Relaxed structures: R-3m Cs2O(10-14) on R3m InGaZnO4(11-20)

3 cells of Cs2O(10-14) on 2 of InGaZnO4(11-20), with [3-2-1-1] along [1-10-1]; the film is strained by +3.0% and −4.5% in the plane and +0.2% along its normal. The learned potential PET-MAD placed the film on the substrate, for up to three pairs of terminations. DFT then relaxed up to 6 Å on each side of the interface, with the rest of the substrate held and the rest of the film rigid, and the same atoms of each slab alone.

The interface (42 Cs, 22 Ga, 22 In, 109 O and 22 Zn atoms), relaxed in r2SCAN+rVV10:
217
Lattice="1.911 8.5737 0 -11.4659 0 0 0 0 50.4" pbc="T T F"
O -7.577 4.18 6.832
O -1.844 4.18 6.832
O -5.42 2.14 6.942
O 0.313 2.14 6.942
O -7.63 7.833 6.862
O -1.897 7.833 6.862
O -9.683 5.733 6.975
O -3.95 5.733 6.975
In -9.531 3.436 7.089
In -3.798 3.436 7.089
Ga -7.837 6.018 7.103
Ga -2.104 6.018 7.103
Zn -11.1 0.28 7.201
Zn -5.367 0.28 7.201
O -8.553 2 8.502
O -2.82 2 8.502
In -6.665 3.05 8.503
In -0.932 3.05 8.503
O -4.706 8.067 8.47
O 1.027 8.067 8.47
Zn -6.638 8.566 8.484
Zn -0.905 8.566 8.484
O -6.696 6.097 8.647
Ga -4.809 6.088 8.584
O -0.963 6.097 8.647
Ga 0.924 6.088 8.584
O -4.853 4.138 8.816
O 0.88 4.138 8.816
O -5.755 1.94 10.232
O -0.022 1.94 10.232
O -7.678 4.095 10.226
O -1.945 4.095 10.226
O -9.55 6.177 10.241
O -3.817 6.177 10.241
O -7.597 8.072 10.196
O -1.864 8.072 10.196
In -9.554 2.963 10.259
In -3.821 2.963 10.259
Ga -7.65 6.053 10.263
Ga -1.917 6.053 10.263
Zn -9.534 8.552 10.252
Zn -3.801 8.552 10.252
Zn -8.599 0.006 11.889
Zn -2.867 0.006 11.889
O -8.599 1.974 11.889
O -2.867 1.974 11.889
In -6.688 3.033 11.889
In -0.956 3.033 11.889
O -10.51 4.107 11.889
O -4.777 4.107 11.889
O -6.688 6.074 11.889
Ga -4.777 6.055 11.889
O -0.956 6.074 11.889
Ga 0.956 6.055 11.889
O -4.777 8.024 11.889
O 0.956 8.024 11.889
Zn -5.733 0.006 13.544
Zn 0 0.006 13.544
O -5.733 1.974 13.544
O 0 1.974 13.544
In -9.555 3.033 13.544
In -3.822 3.033 13.544
O -7.644 4.107 13.544
O -1.911 4.107 13.544
O -9.555 6.074 13.544
Ga -7.644 6.055 13.544
O -3.822 6.074 13.544
Ga -1.911 6.055 13.544
O -7.644 8.024 13.544
O -1.911 8.024 13.544
Zn -8.599 0.006 15.198
Zn -2.867 0.006 15.198
O -8.599 1.974 15.198
O -2.867 1.974 15.198
In -6.688 3.033 15.198
In -0.956 3.033 15.198
O -10.51 4.107 15.198
O -4.777 4.107 15.198
O -6.688 6.074 15.198
Ga -4.777 6.055 15.198
O -0.956 6.074 15.198
Ga 0.956 6.055 15.198
O -4.777 8.024 15.198
O 0.956 8.024 15.198
Zn -5.733 0.006 16.854
Zn 0 0.006 16.854
O -5.733 1.974 16.854
O 0 1.974 16.854
In -9.555 3.033 16.854
In -3.822 3.033 16.854
O -7.644 4.107 16.854
O -1.911 4.107 16.854
O -9.555 6.074 16.854
Ga -7.644 6.055 16.854
O -3.822 6.074 16.854
Ga -1.911 6.055 16.854
O -7.644 8.024 16.854
O -1.911 8.024 16.854
Zn -8.599 0.006 18.508
Zn -2.867 0.006 18.508
O -8.599 1.974 18.508
O -2.867 1.974 18.508
In -6.688 3.033 18.508
In -0.956 3.033 18.508
O -10.51 4.107 18.508
O -4.777 4.107 18.508
O -6.688 6.074 18.508
Ga -4.777 6.055 18.508
O -0.956 6.074 18.508
Ga 0.956 6.055 18.508
O -4.777 8.024 18.508
O 0.956 8.024 18.508
Zn -0.009 0.05 20.097
In -3.818 2.982 20.103
Ga -7.664 6.055 20.102
O -5.759 1.944 20.165
O 0.036 2.003 20.172
In -9.538 3.04 20.183
O -7.663 4.092 20.181
O -1.907 4.09 20.177
Ga -1.9 6.041 20.193
O -9.567 6.055 20.158
O -3.804 6.17 20.152
O -1.886 8.021 20.157
O -7.659 8.067 20.185
Zn -3.801 8.552 20.19
O -4.857 4.176 21.542
O -6.626 6.151 21.657
O 0.845 8.077 21.68
O -2.852 1.998 21.801
Ga -4.72 6.122 21.827
Ga 0.86 6.076 21.778
Zn -6.597 8.57 21.824
Zn -2.993 0.019 21.875
In -6.651 3.047 21.863
In -0.91 2.974 21.886
O -10.483 4.093 21.882
O -1.002 6.004 21.879
O -8.532 1.98 21.962
O -4.697 8.073 21.974
Zn -9.314 8.529 23.029
Ga -7.77 6.056 23.126
In -3.781 3.41 23.168
O -9.596 6.299 23.311
O 0.157 1.806 23.445
O -2.082 7.929 23.396
O -5.424 2.208 23.49
In -9.525 3.112 23.523
O -1.845 3.997 23.546
O -7.598 4.274 23.476
O -3.887 5.681 23.456
O -7.495 7.861 23.541
Zn -5.764 0.2 23.685
Ga -1.949 6.031 23.654
O -1.446 6.031 25.465
O -6.294 0.189 25.565
O -9.513 3.182 25.577
Cs -3.305 0.385 25.781
Cs -6.571 3.133 25.881
Cs -0.841 3.159 25.882
Cs -9.043 0.372 25.955
Cs -10.054 6.091 25.988
Cs -4.241 6.163 26.099
Cs -6.143 0.528 28.629
Cs -9.337 3.362 28.608
Cs -1.162 6.233 28.646
O -3.414 0.353 29.03
Cs -0.558 0.374 29.033
Cs -3.725 3.23 29.021
Cs -6.958 6.104 29.047
O -6.583 3.268 29.064
O -9.859 6.079 29.056
Cs -3.156 0.673 31.778
O -0.334 0.657 31.839
Cs -6.342 3.531 31.778
O -3.519 3.515 31.839
Cs -9.527 6.389 31.778
O -6.704 6.372 31.839
Cs -8.986 0.641 31.893
Cs -0.705 3.499 31.893
Cs -3.89 6.357 31.893
O -8.839 0.763 34.727
Cs -0.196 0.779 34.666
Cs -3.381 3.637 34.666
O -0.558 3.62 34.727
Cs -6.566 6.495 34.666
O -3.743 6.478 34.727
Cs -6.026 0.747 34.781
Cs -9.21 3.605 34.781
Cs -0.929 6.463 34.781
Cs -8.701 0.885 37.554
O -5.878 0.868 37.616
O -9.063 3.726 37.616
Cs -0.42 3.743 37.554
Cs -3.605 6.601 37.554
O -0.782 6.584 37.616
Cs -3.065 0.853 37.669
Cs -6.25 3.711 37.669
Cs -9.435 6.568 37.669
Cs 0.033 1.073 40.32
Cs -3.152 3.93 40.32
Cs -6.336 6.788 40.32
Cs -5.676 1.114 40.505
Cs -8.861 3.972 40.505
Cs -0.581 6.83 40.505
O -2.82 1.09 40.596
O -6.005 3.948 40.596
O -9.19 6.806 40.596
O -10.751 1.833 42.862
O -2.47 4.691 42.862
O -5.655 7.549 42.862
Cs -2.224 1.765 43.26
Cs -5.408 4.623 43.26
Cs -8.594 7.481 43.26
Cs -8.131 1.554 43.563
Cs 0.15 4.412 43.563
Cs -3.035 7.27 43.563

The strained slab of R-3m Cs2O(10-14) alone (42 Cs and 21 O atoms), relaxed in r2SCAN+rVV10:
63
Lattice="1.911 8.5737 0 -11.4659 0 0 0 0 30.72" pbc="T T F"
Cs -9.421 0.111 6.558
Cs -1.142 2.969 6.561
Cs -4.325 5.828 6.553
Cs -7.036 2.778 6.844
Cs 1.244 5.635 6.843
Cs -1.939 8.494 6.843
O -9.975 2.703 7.191
O -1.694 5.563 7.19
O -4.877 8.42 7.189
O -3.261 0.58 9.478
O -6.448 3.436 9.479
O -9.63 6.296 9.477
Cs -0.405 0.56 9.601
Cs -3.592 3.418 9.602
Cs -6.775 6.274 9.601
Cs -6.112 0.607 9.773
Cs -9.297 3.467 9.774
Cs -1.015 6.325 9.773
Cs -3.034 0.806 12.417
Cs -6.219 3.664 12.417
Cs -9.404 6.522 12.417
Cs -8.864 0.773 12.532
O -0.212 0.789 12.478
O -3.397 3.647 12.478
Cs -0.583 3.631 12.532
O -6.582 6.505 12.478
Cs -3.768 6.489 12.532
Cs -0.074 0.912 15.305
Cs -3.259 3.77 15.305
Cs -6.444 6.628 15.305
O -8.717 0.895 15.366
Cs -5.903 0.879 15.42
Cs -9.088 3.737 15.42
O -0.436 3.753 15.366
O -3.621 6.611 15.366
Cs -0.807 6.595 15.42
Cs -8.579 1.018 18.193
Cs -0.298 3.875 18.193
Cs -3.483 6.733 18.193
O -5.756 1.001 18.255
Cs -2.943 0.985 18.308
Cs -6.128 3.843 18.308
O -8.941 3.859 18.255
Cs -9.312 6.701 18.308
O -0.66 6.717 18.255
Cs 0.156 1.205 20.959
Cs -3.029 4.063 20.959
Cs -6.214 6.921 20.959
Cs -5.554 1.246 21.144
Cs -8.739 4.104 21.144
Cs -0.458 6.962 21.144
O -2.698 1.223 21.235
O -5.883 4.08 21.235
O -9.068 6.938 21.235
O -10.629 1.966 23.501
O -2.348 4.824 23.501
O -5.533 7.681 23.501
Cs -2.101 1.897 23.899
Cs -5.286 4.755 23.899
Cs -8.471 7.613 23.899
Cs -8.009 1.687 24.202
Cs 0.272 4.545 24.202
Cs -2.913 7.402 24.202
